Relaxed surfaces of Gd3TiO5N (Cmc21)

Miller indices refer to the conventional cell with roughly a = 9.0 Å, b = 11.3 Å, c = 5.5 Å. A slab's termination, or an adsorbate's site, needn't be the most stable one. Unless it was free, the lattice is the bulk crystal's, which may come from another functional.

A (110) slab (12 Gd, 4 N, 20 O and 4 Ti atoms), relaxed in r2SCAN:
40
Lattice="5.5308 0 0 0 7.2489 0 0 0 28.7923" pbc="T T F"
N 1.618 2.94 7.9
Gd 2.351 0.831 8.106
O 1.431 6.061 8.126
Ti 2.26 4.475 8.639
O 4.079 4.623 9.011
O 4.018 0.818 9.461
Gd 5.34 2.75 9.463
O 1.21 0.976 9.947
Gd 5.485 6.297 10.091
O 1.327 4.325 10.287
O 4.153 2.906 11.487
Gd 2.741 0.894 11.614
O 4.016 6.26 11.859
O 1.249 6.465 12.082
Gd 2.559 4.61 12.304
O 1.459 2.527 12.86
Ti 5.098 2.678 13.058
O 4.138 1.215 13.674
Gd 5.325 6.384 13.76
N 4.424 4.023 14.059
N 1.658 4.902 14.733
Gd 2.559 2.54 15.033
O 1.373 0.461 15.118
Ti 2.332 6.247 15.734
O 4.224 6.398 15.932
Gd 5.324 4.315 16.488
O 4.015 2.46 16.71
O 1.25 2.665 16.933
Gd 5.506 0.782 17.178
O 1.387 6.019 17.305
O 4.093 4.6 18.505
Gd 2.72 2.628 18.701
O 3.975 0.7 18.846
O 1.252 0.858 19.332
Gd 2.575 6.174 19.329
O 1.313 4.302 19.781
Ti 5.026 4.45 20.153
Gd 5.117 0.845 20.687
O 4.196 2.863 20.667
N 4.383 5.984 20.892

A (221) slab (24 Gd, 8 N, 40 O and 8 Ti atoms, net moment 0.6 μB), relaxed in r2SCAN with the first 35 atoms held:
80
Lattice="7.2489 0 0 1.6755 13.1186 0 0 0 26.7207" pbc="T T F"
Gd 4.619 5.266 11.137
O 7.69 10.451 11.114
Ti 6.218 11.578 11.097
O 0.761 0.38 11.227
Gd 6.41 8.359 11.43
Gd 6.343 1.91 11.61
N 4.901 10.45 11.613
Gd 0.906 5.012 11.889
Gd 2.514 11.361 11.865
O 4.72 0.128 11.995
Ti 2.706 7.754 11.95
Gd 2.63 1.336 12.158
O 4.279 3.176 12.236
O 6.242 6.247 12.314
O 1.007 2.816 12.55
O 2.969 6.113 12.772
O 2.529 9.272 13.084
O 6.488 8.683 13.637
N 4.024 12.409 13.683
O 8.484 11.957 13.895
O 6.014 1.995 14.087
Ti 4.543 3.123 14.07
Gd 4.619 9.93 14.11
O 0.761 5.044 14.2
Gd 6.41 13.023 14.403
N 3.225 1.995 14.586
Gd 6.343 6.573 14.583
Gd 0.839 2.906 14.838
Gd 8.155 9.675 14.862
Ti 2.706 12.418 14.924
O 4.72 4.791 14.968
Gd 2.63 5.999 15.131
O 4.279 7.839 15.209
O 6.242 10.91 15.287
O 1.007 7.48 15.523
N 4.293 2.865 7.844
O 8.172 12.425 7.76
O 1.167 2.636 8.033
O 7.735 5.908 8.04
Ti 6.282 6.981 8.077
O 2.497 8.844 8.247
Gd 4.717 0.622 8.297
Gd 6.41 3.767 8.436
N 4.972 5.973 8.663
Gd 8.13 10.421 8.695
Ti 2.788 3.051 8.836
Gd 2.529 6.731 8.911
O 6.382 8.699 8.859
Gd 0.852 0.432 8.97
Gd 4.29 9.748 9.316
O 5.894 11.613 9.256
O 6.258 1.552 9.397
O 2.729 11.294 9.585
O 2.945 1.364 9.699
O 2.604 4.599 10.001
O 6.482 4.032 10.596
N 4.034 7.784 10.717
O 1.256 7.299 10.856
O 2.923 10.749 15.691
O 0.824 0.801 16.003
O 4.841 0.233 16.542
N 2.385 3.998 16.593
O 6.79 3.522 16.724
O 5.984 6.687 17.027
Ti 4.497 7.814 17.07
Gd 2.933 1.393 17.29
Gd 4.709 4.542 17.339
O 8.071 9.617 17.309
N 3.144 6.677 17.444
Gd 6.325 11.281 17.559
Gd 8.14 7.358 17.747
Gd 6.467 1.246 17.788
Ti 0.989 3.927 17.858
O 4.587 9.476 17.906
Gd 2.731 10.924 17.975
O 4.358 12.378 18.003
O 4.63 2.527 18.186
O 8.22 12.227 18.445
O 1.162 2.24 18.575
O 7.844 5.415 18.774

A (100) slab (18 Gd, 6 N, 30 O and 6 Ti atoms), relaxed in r2SCAN:
60
Lattice="5.5308 0 0 0 11.3747 0 0 0 30.506" pbc="T T F"
O 3.072 1.078 8.733
O 0.306 10.297 8.733
Gd 5.217 1.028 9.209
Gd 2.452 10.346 9.209
O 1.08 2.949 9.413
O 3.846 8.425 9.413
Ti 2.385 1.996 10.374
Ti 5.15 9.378 10.374
N 1.533 0.473 10.882
O 4.218 2.457 10.871
O 1.452 8.917 10.871
N 4.298 10.901 10.883
Gd 0.128 4.209 11.014
Gd 2.893 7.166 11.014
O 1.518 2.983 12.104
O 4.115 5.538 12.073
O 1.35 5.836 12.073
O 4.283 8.391 12.104
Gd 5.406 1.111 12.506
Gd 2.641 10.263 12.506
Gd 2.681 4.492 13.501
Gd 5.447 6.882 13.501
O 4.286 2.734 13.848
O 1.52 8.64 13.848
O 1.346 0.151 13.877
O 4.111 11.223 13.877
Gd 2.843 1.172 15.253
O 1.585 3.249 15.253
Ti 5.22 3.498 15.253
N 4.529 5.161 15.253
N 1.763 6.213 15.253
Ti 2.455 7.876 15.253
O 4.35 8.125 15.253
Gd 0.078 10.202 15.253
O 1.346 0.151 16.629
O 4.111 11.223 16.629
O 4.286 2.734 16.658
O 1.52 8.64 16.658
Gd 2.681 4.492 17.005
Gd 5.447 6.882 17.005
Gd 5.406 1.111 18.001
Gd 2.641 10.263 18.001
O 1.518 2.983 18.402
O 4.115 5.538 18.433
O 1.35 5.836 18.433
O 4.283 8.391 18.402
Gd 0.128 4.209 19.492
Gd 2.893 7.166 19.492
N 1.533 0.473 19.624
O 4.218 2.457 19.635
O 1.452 8.917 19.635
N 4.298 10.901 19.623
Ti 2.385 1.996 20.132
Ti 5.15 9.378 20.132
O 1.08 2.949 21.093
O 3.846 8.425 21.093
Gd 5.217 1.028 21.297
Gd 2.452 10.346 21.297
O 3.072 1.078 21.773
O 0.306 10.297 21.773

A (131) slab (24 Gd, 8 N, 40 O and 8 Ti atoms), relaxed in r2SCAN with the first 34 atoms held:
80
Lattice="9.1179 0 0 -1.076 10.4992 0 0 0 26.7515" pbc="T T F"
Gd 4.959 3.295 11.148
O 3.148 7.494 11.308
Ti -0.883 8.818 11.262
Gd 1.857 1.52 11.451
O 8.616 1.859 11.563
O 7.873 7.087 11.819
Gd 5.381 7.29 11.797
Gd 2.263 5.514 12.12
Ti 8.017 3.491 12.206
O 4.554 5.196 12.245
Gd 6.632 0.561 12.264
O 0.122 9.916 12.447
N 4.186 1.286 12.548
Gd 2.454 9.285 12.566
O 0.186 4.618 13.039
O 4.63 9.103 13.028
N 6.561 2.987 13.154
O 1.474 7.37 13.597
O 1.807 2.099 13.853
O 6.036 6.805 13.965
Gd 8.314 6.552 14.102
Ti 3.548 1.576 14.216
O 7.579 0.252 14.261
Gd 5.212 4.778 14.404
O 2.853 5.116 14.517
Gd 0.694 0.048 14.751
O 2.11 10.345 14.773
Gd 5.618 8.771 15.073
Gd 0.869 3.818 15.217
Ti 2.254 6.748 15.16
O 7.909 8.454 15.198
O 4.553 2.674 15.401
Gd 6.885 2.043 15.519
N 7.541 4.544 15.501
O 3.541 0.784 7.732
O 3.091 6.17 8.045
O 8.398 0.363 8.064
Gd 1.541 0.085 8.34
O -0.19 4.198 8.446
Ti 4.798 5.711 8.458
Gd 6.407 8.983 8.643
O 4.174 9.121 8.724
Gd 2.024 4.131 8.904
O 4.538 4.024 8.978
Ti 4.55 0.291 9.125
Gd 8.048 2.291 9.17
O 1.176 1.957 9.326
Gd 2.25 7.826 9.374
O 5.925 6.754 9.534
N -0.295 8.504 9.526
Gd 8.19 5.956 9.595
O 5.908 1.388 10.009
O 1.253 5.869 10.125
N 2.051 10.23 10.197
O 7.217 4.128 10.671
O 6.506 9.372 10.927
O 2.644 3.562 11.02
O 3.668 7.855 15.762
O -0.033 1.806 16
N 0.695 6.208 16.165
O 6.011 0.085 16.615
O 5.13 5.279 16.746
O 0.371 9.987 16.878
N 1.548 7.073 17.096
Gd 2.657 9.948 17.064
Ti 6.884 4.785 17.192
O 1.621 3.475 17.312
O 6.092 8.097 17.318
Gd -0.751 8.101 17.36
O 6.419 3.078 17.674
Gd 4.006 3.305 17.691
Gd 4.086 6.969 17.891
Gd 0.867 1.256 17.965
O 3.124 1.308 18.103
Ti 5.599 9.715 18.134
O 7.99 5.856 18.297
Gd 1.101 5.272 18.373
N 4.018 9.073 18.749
O 7.378 10.173 18.665
O 3.251 5.112 18.874
